Relaxed point defects in InSb (F-43m)

Each is one defect in a periodic cell, named by the atoms that it adds and removes. Nearby atoms may have rearranged, and its site needn't be the most stable one. Unless it was free, the lattice is the bulk crystal's, which may come from another functional.

One Sb vacancy (In27Sb26, charge -3), relaxed in r2SCAN+rVV10:
53
Lattice="9.7818 0 -9.7818 0 9.7818 -9.7818 9.7818 9.7818 0" pbc="T T T"
In 16.305 16.328 -19.506
In 10.361 10.193 -19.083
In 12.452 12.778 -19.12
Sb 14.553 14.565 -18.037
Sb 18.035 18.025 -18.006
In 12.475 10.162 -16.789
In 10.308 12.817 -16.738
In 9.728 6.553 -16.265
In 6.587 9.77 -16.316
In 16.17 12.998 -16.298
In 13.075 16.251 -16.298
Sb 14.497 11.22 -14.85
Sb 8.29 11.479 -14.816
Sb 11.454 8.196 -14.734
Sb 11.364 14.627 -14.726
Sb 17.9 14.59 -14.693
Sb 14.69 17.939 -14.682
In 13.081 13.001 -13.153
In 9.772 9.764 -13.1
In 16.298 16.255 -13.059
In 9.737 3.23 -12.96
In 13.021 6.553 -13.041
In 3.281 9.765 -12.991
In 16.304 9.97 -13.05
In 9.826 16.346 -13.029
Sb 11.447 4.846 -11.369
Sb 8.111 8.166 -11.436
Sb 14.721 8.168 -11.443
Sb 11.419 11.406 -11.446
Sb 14.69 14.591 -11.427
Sb 8.167 14.687 -11.395
Sb 18.105 11.233 -11.262
Sb 4.746 11.488 -11.271
Sb 11.385 17.993 -11.337
In 6.635 3.215 -9.821
In 9.74 6.491 -9.82
In 3.332 6.554 -9.822
In 6.456 9.78 -9.779
In 13.049 9.761 -9.799
In 9.811 13.035 -9.767
Sb 11.409 8.116 -8.162
Sb 14.694 11.406 -8.169
Sb 11.42 14.721 -8.155
Sb 8.243 4.805 -8.099
Sb 4.819 8.23 -8.082
Sb 8.135 11.412 -8.147
In 6.539 6.545 -6.559
In 9.784 9.768 -6.518
In 13.028 13.033 -6.542
Sb 4.889 4.896 -4.905
Sb 8.126 8.173 -4.858
Sb 11.411 11.407 -4.868
In 6.53 3.281 -3.254

One Sb vacancy (In27Sb26, charge -1), relaxed in r2SCAN+rVV10:
53
Lattice="9.7818 0 -9.7818 0 9.7818 -9.7818 9.7818 9.7818 0" pbc="T T T"
In 16.366 16.376 -19.53
In 10.307 10.178 -19.086
Sb 18.051 18.041 -17.975
Sb 14.716 14.637 -17.904
In 12.476 10.261 -16.84
In 9.731 6.545 -16.253
In 13.034 16.262 -16.322
In 16.237 12.906 -16.228
Sb 11.445 8.27 -14.798
Sb 14.506 11.141 -14.847
Sb 17.925 14.578 -14.675
Sb 14.687 17.867 -14.686
Sb 8.116 11.34 -14.645
Sb 11.459 14.644 -14.625
In 13.023 6.608 -13.106
In 13.13 12.903 -13.111
In 13.022 19.488 -13.072
In 9.802 9.712 -13.026
In 16.311 9.871 -13.043
In 16.3 16.208 -13.05
In 9.818 16.37 -12.991
Sb 11.386 4.857 -11.464
Sb 4.923 11.337 -11.454
Sb 8.139 8.08 -11.42
Sb 14.689 8.148 -11.42
Sb 11.402 11.406 -11.418
Sb 14.676 14.58 -11.421
Sb 8.172 14.694 -11.396
Sb 18.093 11.177 -11.254
Sb 11.387 18.023 -11.316
In 16.362 12.922 -9.853
In 3.317 6.545 -9.829
In 9.792 6.475 -9.78
In 6.538 9.72 -9.756
In 13.04 9.766 -9.795
In 9.812 13.06 -9.76
Sb 8.116 4.853 -8.177
Sb 11.41 8.123 -8.161
Sb 8.158 11.406 -8.164
Sb 14.658 11.406 -8.154
Sb 11.411 14.743 -8.155
Sb 4.758 8.285 -8.113
In 6.46 6.611 -6.552
In 16.288 9.723 -6.566
In 9.78 9.764 -6.528
In 13.011 13.059 -6.549
In 9.684 3.346 -6.386
Sb 4.87 4.915 -4.919
Sb 8.149 8.146 -4.883
Sb 11.418 11.397 -4.9
In 6.522 3.334 -3.263
In 9.711 12.918 -3.208
In 3.379 3.336 -0.113

One Sb vacancy (In27Sb26, charge -2, atomic moments summing to 0.5 μB), relaxed in r2SCAN+rVV10:
53
Lattice="9.7818 0 -9.7818 0 9.7818 -9.7818 9.7818 9.7818 0" pbc="T T T"
In 16.331 16.349 -19.515
In 12.729 12.856 -19.376
In 10.381 10.189 -19.1
Sb 14.601 14.59 -18.002
Sb 18.049 18.048 -18.003
In 12.445 10.186 -16.779
In 10.079 12.893 -16.46
In 16.176 12.963 -16.284
In 13.064 16.259 -16.31
In 19.492 16.321 -16.276
In 16.347 19.539 -16.325
Sb 11.421 8.208 -14.751
Sb 14.488 11.187 -14.849
Sb 8.212 11.426 -14.722
Sb 17.896 14.575 -14.695
Sb 11.418 14.656 -14.663
Sb 14.701 17.907 -14.691
In 13.037 6.588 -13.064
In 9.768 9.735 -13.053
In 13.1 12.963 -13.124
In 16.296 16.228 -13.056
In 16.311 9.936 -13.04
In 19.509 12.977 -12.985
In 13.059 19.521 -13.041
Sb 11.416 4.86 -11.425
Sb 8.114 8.118 -11.418
Sb 14.709 8.172 -11.423
Sb 4.828 11.433 -11.37
Sb 11.409 11.399 -11.432
Sb 14.693 14.58 -11.415
Sb 8.168 14.694 -11.393
Sb 11.399 18.005 -11.347
Sb 18.119 11.214 -11.249
In 6.631 3.192 -9.82
In 3.317 6.544 -9.831
In 9.767 6.482 -9.798
In 6.482 9.76 -9.779
In 13.045 9.774 -9.783
In 9.807 13.04 -9.769
Sb 11.412 8.121 -8.159
Sb 8.133 11.412 -8.159
Sb 14.689 11.412 -8.157
Sb 11.41 14.726 -8.159
Sb 8.214 4.821 -8.11
Sb 4.777 8.261 -8.104
In 6.504 6.584 -6.55
In 9.786 9.779 -6.533
In 13.022 13.048 -6.549
Sb 4.879 4.911 -4.916
Sb 8.139 8.178 -4.875
Sb 11.419 11.405 -4.886
In 6.525 3.317 -3.26
In 9.808 6.584 -3.231

One Sb vacancy (In27Sb26, charge -4, atomic moments summing to 0.5 μB), relaxed in r2SCAN+rVV10:
53
Lattice="9.7818 0 -9.7818 0 9.7818 -9.7818 9.7818 9.7818 0" pbc="T T T"
In 16.3 16.342 -19.482
In 12.546 12.611 -19.139
In 10.338 10.27 -19.029
Sb 14.54 14.564 -18.079
Sb 18.032 18.041 -18.002
In 12.494 10.232 -16.827
In 10.241 12.623 -16.745
In 9.731 6.569 -16.264
In 6.573 9.746 -16.286
In 16.163 13.025 -16.32
In 13.034 16.202 -16.32
Sb 11.464 8.239 -14.76
Sb 14.502 11.25 -14.848
Sb 11.289 14.582 -14.781
Sb 8.223 11.463 -14.743
Sb 17.913 14.587 -14.695
Sb 14.656 17.887 -14.7
In 13.045 13.025 -13.172
In 9.754 9.741 -13.09
In 16.291 16.241 -13.059
In 12.985 6.568 -13.041
In 3.293 9.746 -12.997
In 16.31 9.983 -13.048
In 9.872 16.357 -13.037
In 9.767 3.261 -12.939
Sb 11.406 11.409 -11.451
Sb 8.143 8.104 -11.418
Sb 14.719 8.179 -11.449
Sb 14.668 14.588 -11.423
Sb 8.168 14.728 -11.403
Sb 11.516 4.815 -11.324
Sb 18.101 11.269 -11.257
Sb 4.825 11.469 -11.342
Sb 11.364 18.042 -11.312
In 6.64 3.25 -9.795
In 9.78 6.443 -9.79
In 3.316 6.574 -9.826
In 6.476 9.747 -9.807
In 13.06 9.782 -9.802
In 9.794 13.051 -9.781
Sb 11.413 8.138 -8.16
Sb 8.123 11.414 -8.164
Sb 14.703 11.413 -8.152
Sb 11.417 14.724 -8.155
Sb 4.812 8.248 -8.089
Sb 8.262 4.801 -8.049
In 6.543 6.565 -6.585
In 3.261 3.271 -6.528
In 9.779 9.79 -6.513
Sb 4.893 4.937 -4.901
Sb 8.132 8.184 -4.854
Sb 11.422 11.416 -4.859
In 6.532 3.293 -3.255

One In vacancy (In26Sb27, charge -3), loosely relaxed in r2SCAN+rVV10:
53
Lattice="9.7818 0 -9.7818 0 9.7818 -9.7818 9.7818 9.7818 0" pbc="T T T"
In 12.915 12.919 -19.509
In 16.354 16.376 -19.435
Sb 11.044 11.135 -18.313
Sb 18.084 18.146 -18.078
Sb 14.633 14.618 -17.979
In 12.89 9.918 -16.456
In 9.846 12.92 -16.437
In 19.437 16.366 -16.356
In 16.262 13.042 -16.279
In 13.041 16.248 -16.303
In 16.336 19.478 -16.338
Sb 11.398 8.164 -14.727
Sb 14.657 11.333 -14.688
Sb 8.126 11.431 -14.697
Sb 11.366 14.619 -14.71
Sb 17.961 14.617 -14.651
Sb 14.671 17.891 -14.676
In 9.772 9.789 -13.075
In 13.066 13.041 -13.082
In 13.041 6.587 -13.038
In 16.303 16.249 -13.044
In 9.92 16.378 -12.981
In 13.016 19.478 -13.003
In 16.432 9.935 -12.909
In 19.502 12.938 -12.925
Sb 11.429 4.888 -11.432
Sb 8.145 8.144 -11.419
Sb 14.722 8.173 -11.402
Sb 4.879 11.433 -11.439
Sb 11.412 11.416 -11.42
Sb 14.7 14.614 -11.385
Sb 8.167 14.749 -11.398
Sb 11.284 18.145 -11.249
Sb 18.267 11.175 -11.071
In 13.003 16.362 -9.902
In 9.781 6.493 -9.782
In 6.494 9.789 -9.788
In 13.067 9.792 -9.775
In 16.418 12.936 -9.835
In 9.78 13.07 -9.783
Sb 4.845 8.165 -8.159
Sb 11.399 14.737 -8.165
Sb 8.134 4.888 -8.132
Sb 11.414 8.146 -8.146
Sb 8.147 11.416 -8.148
Sb 14.687 11.431 -8.126
In 3.241 3.306 -6.534
In 6.532 6.589 -6.515
In 9.79 9.792 -6.489
Sb 4.893 4.93 -4.89
Sb 11.437 11.429 -4.865
Sb 8.166 8.173 -4.83
In 6.548 3.311 -3.241

One interstitial Sb atom (In27Sb28, charge +3), relaxed in r2SCAN+rVV10:
55
Lattice="9.7818 0 -9.7818 0 9.7818 -9.7818 9.7818 9.7818 0" pbc="T T T"
Sb 17.945 17.938 -17.954
Sb 11.403 11.402 -17.946
Sb 14.688 14.668 -17.936
In 9.783 13.011 -16.329
In 16.339 19.557 -16.338
Sb 11.423 8.133 -14.67
Sb 8.131 11.424 -14.677
Sb 14.671 11.408 -14.671
Sb 11.425 14.666 -14.658
Sb 14.668 14.656 -14.661
Sb 17.92 14.667 -14.688
Sb 14.67 17.905 -14.678
In 9.786 9.792 -13.128
In 13.008 19.555 -13.012
In 6.694 6.68 -12.87
In 12.879 12.874 -12.87
Sb 11.42 4.888 -11.428
Sb 14.668 8.134 -11.431
Sb 4.887 11.421 -11.437
Sb 17.942 11.403 -11.403
Sb 8.134 14.665 -11.442
Sb 14.656 14.669 -11.416
Sb 11.396 17.939 -11.399
Sb 8.266 8.275 -11.299
Sb 11.297 11.294 -11.291
In 9.782 0.003 -9.782
In 6.554 3.232 -9.776
In 9.787 6.442 -9.779
In 3.222 6.558 -9.762
In 6.437 9.792 -9.778
In 13.134 9.787 -9.778
In 9.784 13.129 -9.782
Sb 11.304 8.272 -8.261
Sb 8.264 11.304 -8.267
Sb 8.142 4.892 -8.137
Sb 4.895 8.137 -8.136
Sb 14.677 11.429 -8.129
Sb 11.432 14.667 -8.126
In 12.88 6.668 -6.698
In 6.68 12.881 -6.684
In 0.01 6.557 -6.557
In 3.227 9.772 -6.552
In 3.278 3.271 -6.502
In 6.516 6.511 -6.514
In 9.781 9.792 -6.44
Sb 4.891 4.898 -4.89
Sb 8.137 8.138 -4.898
Sb 11.432 11.426 -4.89
In 6.505 3.267 -3.277
In 3.264 6.51 -3.266
In 9.768 6.558 -3.23
In 6.555 9.77 -3.227
In 9.782 13.011 -3.236
In 3.235 3.23 -0.007
In 6.56 6.552 -0.025

One interstitial Sb atom (In27Sb28, charge -1), relaxed in r2SCAN+rVV10:
55
Lattice="9.7818 0 -9.7818 0 9.7818 -9.7818 9.7818 9.7818 0" pbc="T T T"
Sb 17.855 17.848 -18.015
Sb 14.692 14.764 -17.831
Sb 10.358 10.748 -16.838
In 9.784 6.571 -16.32
In 6.56 9.762 -16.316
Sb 11.508 8.102 -14.671
Sb 8.185 11.452 -14.738
Sb 17.954 14.707 -14.673
Sb 11.476 14.752 -14.664
Sb 14.702 11.441 -14.649
Sb 14.697 18.009 -14.616
In 9.808 9.779 -13.135
In 6.512 12.897 -13.06
In 9.781 3.271 -13.043
In 6.523 6.527 -13.037
In 3.24 9.777 -12.952
In 13.042 13.056 -13.037
In 9.759 16.244 -13.042
Sb 8.13 8.233 -11.469
Sb 8.086 14.622 -11.465
Sb 11.336 4.972 -11.411
Sb 14.642 8.139 -11.413
Sb 11.38 11.426 -11.445
Sb 17.908 11.438 -11.426
Sb 4.856 11.462 -11.356
Sb 14.651 14.705 -11.408
Sb 11.31 17.882 -11.425
In 9.72 0.054 -9.769
In 3.25 6.573 -9.77
In 9.752 6.668 -9.816
In 6.487 9.779 -9.776
In 13.046 9.839 -9.805
In 9.766 13.08 -9.797
In 16.274 13.053 -9.79
In 12.991 3.562 -9.692
Sb 2.705 10.75 -9.239
Sb 8.129 4.979 -8.248
Sb 8.142 11.424 -8.166
Sb 11.408 14.682 -8.155
Sb 4.973 8.069 -8.088
Sb 11.41 8.225 -8.15
Sb 14.681 11.421 -8.131
In 9.833 3.557 -6.606
In 3.271 3.3 -6.509
In 6.563 6.465 -6.484
In 13.065 6.663 -6.477
In 3.345 9.828 -6.528
In 9.779 9.841 -6.492
In 6.55 13.058 -6.507
Sb 8.174 8.142 -4.891
Sb 11.445 11.429 -4.857
Sb 4.939 4.854 -4.846
In 3.266 6.463 -3.255
In 6.522 9.737 -3.255
In 6.475 6.46 -0.042

One interstitial Sb atom (In27Sb28, charge -3), relaxed in r2SCAN+rVV10:
55
Lattice="9.7818 0 -9.7818 0 9.7818 -9.7818 9.7818 9.7818 0" pbc="T T T"
In 13.013 13.098 -19.474
Sb 11.369 11.362 -17.95
Sb 18.034 17.834 -18.02
Sb 14.693 14.702 -17.835
In 12.999 9.733 -16.286
In 13.193 16.371 -16.055
In 7.036 9.117 -15.775
Sb 11.314 8.139 -14.654
Sb 17.968 14.549 -14.681
Sb 11.338 14.566 -14.736
Sb 8.167 11.402 -14.638
Sb 14.599 11.385 -14.635
In 7.108 7.192 -13.832
Sb 14.172 16.834 -13.355
In 9.774 16.21 -13.055
In 12.988 6.519 -13.039
In 3.379 9.768 -12.984
In 12.972 13.058 -12.953
In 9.783 9.832 -12.906
Sb 14.692 14.703 -11.46
Sb 11.366 4.85 -11.415
Sb 8.148 8.114 -11.382
Sb 14.63 8.135 -11.384
Sb 17.898 11.393 -11.43
Sb 8.132 14.593 -11.411
Sb 11.353 17.92 -11.44
Sb 11.456 11.37 -11.302
Sb 4.89 11.451 -11.318
In 16.153 12.975 -9.867
In 9.738 6.476 -9.755
In 6.483 9.698 -9.767
In 12.956 16.185 -9.841
In 6.512 16.261 -9.797
In 9.745 12.967 -9.733
In 13.093 9.797 -9.616
Sb 8.079 4.798 -8.217
Sb 4.798 8.068 -8.172
Sb 11.429 7.986 -8.133
Sb 8.131 11.291 -8.111
Sb 11.428 14.573 -8.137
Sb 14.892 11.298 -8.026
In 9.71 3.204 -6.551
In 6.479 6.44 -6.557
In 13.074 12.896 -6.595
In 9.821 9.658 -6.507
In 6.51 12.956 -6.503
In 9.795 16.169 -6.541
Sb 14.105 9.383 -5.906
Sb 4.805 4.85 -4.906
Sb 8.106 8.061 -4.9
Sb 11.408 11.34 -4.865
In 6.474 3.235 -3.288
In 6.499 9.731 -3.27
In 9.782 12.952 -3.283
In 9.748 9.744 -0.064

One interstitial Sb atom (In27Sb28, charge +2, atomic moments summing to 0.5 μB), loosely relaxed in r2SCAN+rVV10:
55
Lattice="9.7818 0 -9.7818 0 9.7818 -9.7818 9.7818 9.7818 0" pbc="T T T"
Sb 11.379 11.463 -17.966
Sb 14.701 14.689 -17.972
Sb 17.967 17.917 -17.945
In 12.99 9.847 -16.355
In 16.327 19.509 -16.32
Sb 14.598 14.377 -14.754
Sb 11.444 8.186 -14.677
Sb 8.123 11.404 -14.694
Sb 14.683 11.418 -14.665
Sb 17.982 14.668 -14.704
Sb 14.661 17.891 -14.685
Sb 11.377 14.689 -14.644
In 9.743 9.762 -13.11
In 6.585 6.55 -12.975
In 16.383 9.842 -12.966
In 13.023 19.51 -13.019
In 12.828 12.934 -12.803
Sb 8.113 14.657 -11.451
Sb 11.44 4.931 -11.424
Sb 8.177 8.174 -11.389
Sb 14.684 8.187 -11.436
Sb 4.87 11.402 -11.442
Sb 17.984 11.476 -11.362
Sb 14.644 14.666 -11.361
Sb 11.398 17.917 -11.38
Sb 11.265 11.275 -11.282
In 9.766 6.48 -9.795
In 0.005 9.782 -9.776
In 6.455 9.761 -9.822
In 13.114 9.789 -9.759
In 9.787 13.149 -9.779
In 6.532 3.265 -9.734
In 3.243 6.551 -9.721
Sb 8.285 11.273 -8.302
Sb 11.324 8.233 -8.239
Sb 8.138 4.929 -8.122
Sb 4.887 8.186 -8.121
Sb 14.7 11.401 -8.114
Sb 11.457 14.654 -8.108
In 12.915 6.634 -6.65
In 6.762 12.932 -6.741
In 3.296 3.237 -6.487
In 9.759 3.262 -6.522
In 0.063 6.551 -6.539
In 6.508 6.553 -6.5
In 9.807 9.79 -6.448
Sb 4.894 4.908 -4.887
Sb 8.129 8.185 -4.881
Sb 11.448 11.404 -4.863
In 6.495 3.236 -3.287
In 3.281 6.553 -3.272
In 0.046 3.268 -3.25
In 9.729 6.566 -3.22
In 6.563 6.567 -0.052
In 3.26 3.26 -0.025

One interstitial Sb atom (In27Sb28, charge -2, atomic moments summing to 0.5 μB), relaxed in r2SCAN+rVV10:
55
Lattice="9.7818 0 -9.7818 0 9.7818 -9.7818 9.7818 9.7818 0" pbc="T T T"
In 13.041 13.047 -19.513
Sb 18.032 17.819 -18.017
Sb 11.396 11.366 -17.939
Sb 14.706 14.657 -17.873
In 13 9.736 -16.26
In 13.068 16.218 -16.16
In 6.998 9.095 -15.792
Sb 11.308 8.137 -14.653
Sb 11.331 14.513 -14.671
Sb 17.984 14.57 -14.699
Sb 8.15 11.389 -14.65
Sb 14.62 11.387 -14.628
In 7.075 7.183 -13.807
Sb 14.098 16.87 -13.447
In 9.765 16.228 -13.052
In 12.996 6.533 -13.047
In 9.78 9.833 -12.917
In 13.048 13.058 -12.908
Sb 14.776 14.745 -11.472
Sb 11.406 4.856 -11.404
Sb 8.155 8.121 -11.363
Sb 14.635 8.142 -11.39
Sb 4.886 11.397 -11.373
Sb 17.902 11.392 -11.409
Sb 8.123 14.598 -11.415
Sb 11.339 17.884 -11.38
Sb 11.46 11.382 -11.316
In 9.766 6.46 -9.754
In 6.474 9.7 -9.753
In 9.748 12.979 -9.751
In 16.151 12.973 -9.832
In 13.019 16.169 -9.828
In 13.126 9.833 -9.64
Sb 8.094 4.811 -8.202
Sb 11.454 14.561 -8.158
Sb 4.802 8.081 -8.146
Sb 11.431 8.059 -8.142
Sb 8.13 11.312 -8.127
Sb 14.923 11.273 -7.98
In 9.712 3.194 -6.561
In 6.499 6.462 -6.55
In 13.115 12.925 -6.594
In 9.828 16.166 -6.563
In 9.809 9.702 -6.493
In 6.523 12.956 -6.493
Sb 13.999 9.241 -5.932
Sb 4.829 4.873 -4.9
Sb 8.122 8.083 -4.895
Sb 11.381 11.424 -4.879
In 6.476 3.233 -3.29
In 6.512 9.738 -3.26
In 3.193 0.011 -3.184
In 9.762 12.999 -3.239
In 6.508 6.487 -0.023
In 9.751 9.765 -0.024

In in place of one Sb atom (In28Sb26, charge -1, atomic moments summing to 0.5 μB), relaxed in r2SCAN+rVV10:
54
Lattice="9.7818 0 -9.7818 0 9.7818 -9.7818 9.7818 9.7818 0" pbc="T T T"
In 16.317 16.322 -19.555
In 9.878 9.842 -19.476
Sb 14.685 14.679 -17.95
Sb 17.942 17.939 -17.955
In 11.424 11.442 -17.925
In 12.961 9.832 -16.379
In 9.767 6.542 -16.286
In 16.27 13.03 -16.29
In 13.048 16.286 -16.303
In 16.313 19.55 -16.308
Sb 11.433 8.151 -14.673
Sb 8.166 11.414 -14.69
Sb 14.652 11.357 -14.695
Sb 17.931 14.648 -14.677
Sb 11.399 14.677 -14.669
Sb 14.672 17.926 -14.674
In 9.788 9.772 -13.052
In 13.056 13.031 -13.078
In 9.768 3.251 -13.012
In 13.043 6.54 -13.048
In 16.308 9.833 -13.039
In 9.796 16.317 -13.036
In 16.302 16.282 -13.047
In 13.039 19.549 -13.03
Sb 11.422 4.905 -11.427
Sb 8.143 8.147 -11.42
Sb 14.688 8.156 -11.421
Sb 4.875 11.415 -11.396
Sb 11.416 11.414 -11.42
Sb 17.961 11.36 -11.387
Sb 14.671 14.648 -11.418
Sb 8.158 14.674 -11.409
Sb 11.392 17.933 -11.407
In 6.552 3.25 -9.799
In 3.28 6.54 -9.798
In 9.778 6.517 -9.789
In 6.513 9.773 -9.775
In 13.048 9.78 -9.787
In 9.793 13.045 -9.772
In 12.995 3.288 -9.745
Sb 11.414 8.144 -8.152
Sb 14.68 11.413 -8.156
Sb 11.412 14.697 -8.152
Sb 8.14 4.903 -8.146
Sb 4.89 8.152 -8.131
Sb 8.146 11.414 -8.148
In 9.82 3.284 -6.567
In 6.518 6.539 -6.522
In 9.78 9.78 -6.516
In 13.034 13.045 -6.53
Sb 4.89 4.889 -4.893
Sb 8.145 8.155 -4.877
Sb 11.411 11.412 -4.883
In 6.525 3.271 -3.257

Sb in place of one In atom (In63Sb65, charge +2), relaxed in r2SCAN+rVV10:
128
Lattice="-13.0424 0 13.0424 0 13.0424 13.0424 -13.0424 13.0424 0" pbc="T T T"
In -6.527 6.523 0.007
In -3.295 3.292 0.054
In -9.752 9.75 0.072
In -3.287 0.06 3.285
In -6.537 3.269 3.272
In -0.068 3.293 3.294
In -9.764 6.497 3.277
In -3.278 6.531 3.272
In -12.973 9.749 3.292
In -6.504 9.759 3.279
In -9.747 12.973 3.298
Sb -4.894 4.886 4.889
Sb -8.148 8.143 4.895
Sb -11.409 11.408 4.933
Sb -14.674 14.67 4.929
In -6.521 0.002 6.519
In -9.766 3.269 6.502
In -3.28 3.269 6.537
In -13.033 6.522 6.517
In -6.522 6.51 6.521
In -0.009 6.521 6.523
In -16.3 9.788 6.532
In -9.765 9.759 6.54
In -3.277 9.757 6.502
In -6.521 13.028 6.521
In -9.788 16.301 6.536
In -13.042 13.042 6.562
Sb -4.895 8.142 8.148
Sb -8.152 4.885 8.151
Sb -11.42 8.153 8.159
Sb -14.676 11.411 8.165
Sb -8.157 11.417 8.157
Sb -17.933 14.661 8.157
Sb -11.409 14.677 8.168
Sb -14.666 17.923 8.152
In -12.979 3.292 9.747
In -3.296 12.967 9.743
In -9.755 0.061 9.755
In -6.509 3.269 9.769
In -16.301 6.537 9.783
In -9.768 6.53 9.767
In -3.279 6.496 9.764
In -0.063 9.748 9.752
In -19.554 9.788 9.785
In -13.037 9.79 9.787
In -6.54 9.758 9.764
In -16.298 13.047 9.789
In -9.79 13.035 9.789
In -13.049 16.295 9.79
In -6.537 16.298 9.784
In -9.786 19.549 9.788
Sb -11.414 4.925 11.415
Sb -14.678 8.168 11.408
Sb -8.159 8.151 11.42
Sb -17.922 11.411 11.41
Sb -11.417 11.416 11.417
Sb -4.932 11.407 11.408
Sb -21.16 14.672 11.417
Sb -14.669 14.668 11.416
Sb -8.167 14.675 11.408
Sb -17.932 17.924 11.42
Sb -11.41 17.919 11.41
Sb -14.674 21.15 11.407
Sb -13.045 0.011 13.039
In -9.751 3.293 12.986
In -6.517 6.523 13.035
In -13.043 6.564 13.041
In -3.288 9.749 12.971
In -16.298 9.79 13.047
In -9.788 9.789 13.036
In -19.524 13.043 13.044
In -13.043 13.042 13.042
In -6.562 13.042 13.04
In -16.295 16.295 13.037
In -9.79 16.294 13.047
In -13.042 19.523 13.043
Sb -14.673 4.925 14.667
Sb -17.929 8.154 14.664
Sb -11.409 8.168 14.675
Sb -21.153 11.41 14.678
Sb -14.668 11.416 14.668
Sb -8.164 11.41 14.675
Sb -24.418 14.703 14.716
Sb -17.918 14.676 14.677
Sb -11.416 14.667 14.668
Sb -4.925 14.671 14.668
Sb -21.193 17.935 14.69
Sb -14.674 17.918 14.675
Sb -8.155 17.925 14.663
Sb -17.923 21.202 14.687
Sb -11.409 21.151 14.676
Sb -14.697 24.418 14.699
In -9.786 6.537 16.3
In -13.049 9.789 16.296
In -6.531 9.787 16.297
In -16.296 13.035 16.295
In -9.789 13.046 16.295
In -19.548 16.301 16.299
In -13.037 16.294 16.294
In -16.296 19.55 16.297
Sb -14.666 8.15 17.924
Sb -17.927 11.416 17.929
Sb -11.409 11.409 17.92
Sb -21.195 14.692 17.933
Sb -14.675 14.675 17.917
Sb -8.154 14.66 17.927
Sb -24.441 17.933 17.931
Sb -17.935 17.94 17.936
Sb -11.42 17.924 17.929
Sb -21.188 21.195 17.935
Sb -14.688 21.202 17.927
Sb -17.925 24.444 17.924
In -13.044 13.041 19.523
In -16.297 16.299 19.547
In -9.783 9.787 19.551
In -19.564 19.565 19.563
Sb -14.673 11.405 21.153
Sb -17.93 14.691 21.194
Sb -11.413 14.671 21.156
Sb -21.191 17.939 21.191
Sb -14.689 17.934 21.192
Sb -24.437 21.199 21.199
Sb -17.939 21.196 21.189
Sb -21.2 24.445 21.2
Sb -14.714 14.704 24.408
Sb -17.936 17.936 24.435
Sb -21.203 21.204 24.439
Sb -24.426 24.42 24.43

In in place of one Sb atom (In65Sb63, charge -2), relaxed in r2SCAN+rVV10:
128
Lattice="-13.0424 0 13.0424 0 13.0424 13.0424 -13.0424 13.0424 0" pbc="T T T"
In -6.507 3.256 3.257
In -9.791 6.542 3.255
In -13.057 9.819 3.274
In -16.273 13.03 3.274
Sb -4.889 4.9 4.896
Sb -8.153 8.166 4.893
Sb -11.385 11.416 4.89
Sb -14.692 14.702 4.908
In -9.79 3.256 6.54
In -13.049 6.52 6.535
In -6.528 6.527 6.517
In -9.801 9.788 6.52
In -13.053 13.032 6.488
In -16.314 16.298 6.532
Sb -8.147 11.413 8.141
Sb -11.416 14.674 8.126
Sb -14.676 17.941 8.148
Sb -8.148 4.9 8.155
Sb -11.41 8.154 8.151
Sb -4.89 8.159 8.152
Sb -14.668 11.408 8.151
Sb -17.936 14.666 8.152
In -13.043 3.261 9.836
In -9.796 6.526 9.78
In -13.048 9.768 9.783
In -6.522 9.795 9.785
In -22.816 13.028 9.818
In -16.308 13.03 9.779
In -9.787 13.05 9.764
In -19.557 16.297 9.774
In -13.036 16.299 9.768
In -16.296 19.569 9.786
Sb -11.363 4.89 11.416
Sb -14.661 8.133 11.424
Sb -8.144 8.15 11.404
Sb -17.936 11.407 11.418
Sb -11.408 11.409 11.407
Sb -4.879 11.414 11.41
Sb -21.18 14.701 11.397
Sb -14.677 14.675 11.408
Sb -8.146 14.669 11.409
Sb -17.934 17.941 11.406
Sb -11.417 17.941 11.411
Sb -14.674 21.207 11.413
In -16.253 3.262 13.041
In -19.554 6.52 13.036
In -13.04 6.47 13.044
In -22.813 9.819 13.029
In -16.303 9.768 13.037
In -9.785 9.767 13.046
In -19.598 13.031 13.033
In -13.047 13.037 13.039
In -6.502 13.05 13.049
In -16.318 16.299 13.048
In -9.776 16.309 13.038
In -25.997 13.102 13.134
In -22.87 16.225 13.093
In -19.556 19.571 13.052
In -13.035 19.584 13.053
In -16.301 22.829 13.06
Sb -21.189 17.936 14.623
Sb -14.675 24.457 14.647
Sb -14.674 4.892 14.72
Sb -11.412 8.13 14.672
Sb -17.935 8.154 14.674
Sb -21.194 11.412 14.701
Sb -14.678 11.408 14.676
Sb -8.146 11.409 14.67
In -24.451 14.711 14.676
Sb -17.958 14.673 14.669
Sb -11.412 14.674 14.674
Sb -4.865 14.675 14.678
Sb -14.676 17.939 14.671
Sb -8.149 17.941 14.68
Sb -17.931 21.197 14.673
Sb -11.412 21.229 14.674
In -22.907 13.102 16.218
In -16.307 6.526 16.29
In -19.565 9.785 16.287
In -13.038 9.767 16.299
In -16.32 13.049 16.298
In -9.778 13.037 16.309
In -26.044 16.219 16.251
In -19.614 16.303 16.303
In -13.047 16.307 16.31
In -22.827 19.508 16.297
In -16.315 19.562 16.311
In -19.567 22.808 16.309
Sb -14.678 8.148 17.94
Sb -17.943 11.412 17.937
Sb -11.415 11.408 17.94
Sb -21.207 14.628 17.919
Sb -14.676 14.668 17.94
Sb -8.149 14.677 17.941
Sb -24.503 17.929 17.927
Sb -17.943 17.915 17.925
Sb -11.408 17.939 17.939
Sb -21.208 21.17 17.92
Sb -14.669 21.187 17.932
Sb -17.935 24.447 17.929
In -22.825 16.303 19.511
In -16.298 9.793 19.561
In -13.035 13.049 19.584
In -19.567 13.066 19.559
In -16.31 16.304 19.573
In -26.071 19.563 19.562
In -19.568 19.552 19.559
In -22.819 22.807 19.562
In -16.304 22.815 19.566
In -19.563 26.071 19.568
Sb -14.675 11.413 21.206
Sb -17.931 14.664 21.197
Sb -11.409 14.673 21.225
Sb -21.204 17.915 21.182
Sb -14.663 17.915 21.206
Sb -24.458 21.193 21.192
Sb -17.934 21.18 21.195
Sb -21.201 24.447 21.196
In -16.294 13.067 22.833
In -19.556 16.305 22.815
In -22.819 19.562 22.811
In -16.299 19.551 22.829
In -26.068 22.824 22.824
In -19.565 22.814 22.824
Sb -14.654 14.627 24.475
Sb -17.925 17.916 24.464
Sb -21.2 21.186 24.458
Sb -24.486 24.455 24.455
